Relaxed surfaces of ScAs (P63/mmc)

Miller indices refer to the conventional cell with roughly a = 3.8 Å, c = 13.0 Å. A slab's termination, or an adsorbate's site, needn't be the most stable one. Unless it was free, the lattice is the bulk crystal's, which may come from another functional.

A (10-10) slab (12 As and 12 Sc atoms), relaxed in RPBE:
24
Lattice="3.9031 0 0 0 13.06 0 0 0 26.1674" pbc="T T F"
As 1.952 3.265 7.691
Sc 0 1.658 8.712
Sc 0 4.872 8.712
As 1.952 6.574 9.643
As 1.952 13.016 9.643
Sc 0 7.991 10.879
Sc 0 11.599 10.879
As 0 3.265 10.988
As 1.952 9.795 11.744
Sc 1.952 1.581 11.954
Sc 1.952 4.949 11.954
As 0 0 13.084
As 0 6.53 13.084
Sc 1.952 8.111 14.213
Sc 1.952 11.479 14.213
As 1.952 3.265 14.423
As 0 9.795 15.179
Sc 0 1.461 15.288
Sc 0 5.069 15.288
As 1.952 0.044 16.524
As 1.952 6.486 16.524
Sc 0 8.188 17.456
Sc 0 11.402 17.456
As 1.952 9.795 18.476

A (10-10) slab with N added as an adsorbate (24 As, 1 N and 24 Sc atoms), relaxed in RPBE with the first 32 atoms held:
49
Lattice="7.8063 0 0 0 13.06 0 0 0 26.1674" pbc="T T F"
As 1.952 3.265 6.441
As 5.855 3.265 6.441
Sc 0 1.658 7.462
Sc 3.903 1.658 7.462
Sc 0 4.872 7.462
Sc 3.903 4.872 7.462
As 1.952 6.574 8.393
As 5.855 6.574 8.393
As 1.952 13.016 8.393
As 5.855 13.016 8.393
Sc 0 7.991 9.629
Sc 3.903 7.991 9.629
Sc 0 11.599 9.629
Sc 3.903 11.599 9.629
As 0 3.265 9.738
As 3.903 3.265 9.738
As 1.952 9.795 10.494
As 5.855 9.795 10.494
Sc 1.952 1.581 10.704
Sc 5.855 1.581 10.704
Sc 1.952 4.949 10.704
Sc 5.855 4.949 10.704
As 0 0 11.834
As 3.903 0 11.834
As 0 6.53 11.834
As 3.903 6.53 11.834
Sc 1.952 8.111 12.963
Sc 5.855 8.111 12.963
Sc 1.952 11.479 12.963
Sc 5.855 11.479 12.963
As 1.952 3.265 13.173
As 5.855 3.265 13.173
Sc 0.035 1.487 14.016
Sc 3.868 1.487 14.016
Sc 3.95 5.086 14.048
Sc 7.76 5.086 14.048
As 0.016 9.793 13.978
As 3.887 9.793 13.978
As 1.952 6.463 15.111
As 5.855 0.128 15.241
As 1.952 0.017 15.297
As 5.855 6.518 15.321
Sc 4.041 11.461 16.158
Sc 7.669 11.461 16.158
Sc 0.123 8.172 16.354
Sc 3.78 8.172 16.354
As 5.855 9.831 17.277
N 1.952 8.284 17.384
As 1.952 10.134 17.398

A (10-10) slab with N added as an adsorbate (24 As, 1 N and 24 Sc atoms), relaxed in RPBE with the first 32 atoms held:
49
Lattice="7.8063 0 0 0 13.06 0 0 0 26.1674" pbc="T T F"
As 1.952 3.265 6.441
As 5.855 3.265 6.441
Sc 0 1.658 7.462
Sc 3.903 1.658 7.462
Sc 0 4.872 7.462
Sc 3.903 4.872 7.462
As 1.952 6.574 8.393
As 5.855 6.574 8.393
As 1.952 13.016 8.393
As 5.855 13.016 8.393
Sc 0 7.991 9.629
Sc 3.903 7.991 9.629
Sc 0 11.599 9.629
Sc 3.903 11.599 9.629
As 0 3.265 9.738
As 3.903 3.265 9.738
As 1.952 9.795 10.494
As 5.855 9.795 10.494
Sc 1.952 1.581 10.704
Sc 5.855 1.581 10.704
Sc 1.952 4.949 10.704
Sc 5.855 4.949 10.704
As 0 0 11.834
As 3.903 0 11.834
As 0 6.53 11.834
As 3.903 6.53 11.834
Sc 1.952 8.111 12.963
Sc 5.855 8.111 12.963
Sc 1.952 11.479 12.963
Sc 5.855 11.479 12.963
As 1.952 3.265 13.173
As 5.855 3.265 13.173
As 0 9.795 13.94
Sc 0 1.463 14.031
Sc 3.903 1.467 14.025
Sc 0 5.066 14.031
Sc 3.903 5.063 14.024
As 3.903 9.795 13.995
As 1.972 0.054 15.269
As 5.835 0.054 15.269
As 1.972 6.475 15.269
As 5.834 6.475 15.269
Sc 0 8.133 16.179
Sc 3.903 8.144 16.22
Sc 3.903 11.447 16.22
Sc 0 11.456 16.179
N 0 9.794 17.264
As 2.077 9.794 17.686
As 5.729 9.794 17.686

A (10-10) slab (24 As and 24 Sc atoms), relaxed in RPBE with the first 32 atoms held:
48
Lattice="7.8063 0 0 0 13.06 0 0 0 26.1674" pbc="T T F"
As 1.952 3.265 6.441
As 5.855 3.265 6.441
Sc 0 1.658 7.462
Sc 3.903 1.658 7.462
Sc 0 4.872 7.462
Sc 3.903 4.872 7.462
As 1.952 6.574 8.393
As 5.855 6.574 8.393
As 1.952 13.016 8.393
As 5.855 13.016 8.393
Sc 0 7.991 9.629
Sc 3.903 7.991 9.629
Sc 0 11.599 9.629
Sc 3.903 11.599 9.629
As 0 3.265 9.738
As 3.903 3.265 9.738
As 1.952 9.795 10.494
As 5.855 9.795 10.494
Sc 1.952 1.581 10.704
Sc 5.855 1.581 10.704
Sc 1.952 4.949 10.704
Sc 5.855 4.949 10.704
As 0 0 11.834
As 3.903 0 11.834
As 0 6.53 11.834
As 3.903 6.53 11.834
Sc 1.952 8.111 12.963
Sc 5.855 8.111 12.963
Sc 1.952 11.479 12.963
Sc 5.855 11.479 12.963
As 1.952 3.265 13.173
As 5.855 3.265 13.173
As -0.001 9.795 13.93
As 3.904 9.795 13.93
Sc -0.001 1.458 14.038
Sc 3.904 1.458 14.038
Sc 0 5.071 14.039
Sc 3.903 5.071 14.039
As 1.952 0.042 15.274
As 5.855 0.041 15.276
As 1.952 6.487 15.274
As 5.855 6.485 15.276
Sc -0.001 8.185 16.208
Sc 3.904 8.185 16.208
Sc 0.002 11.4 16.209
Sc 3.902 11.4 16.209
As 1.952 9.789 17.229
As 5.855 9.795 17.227
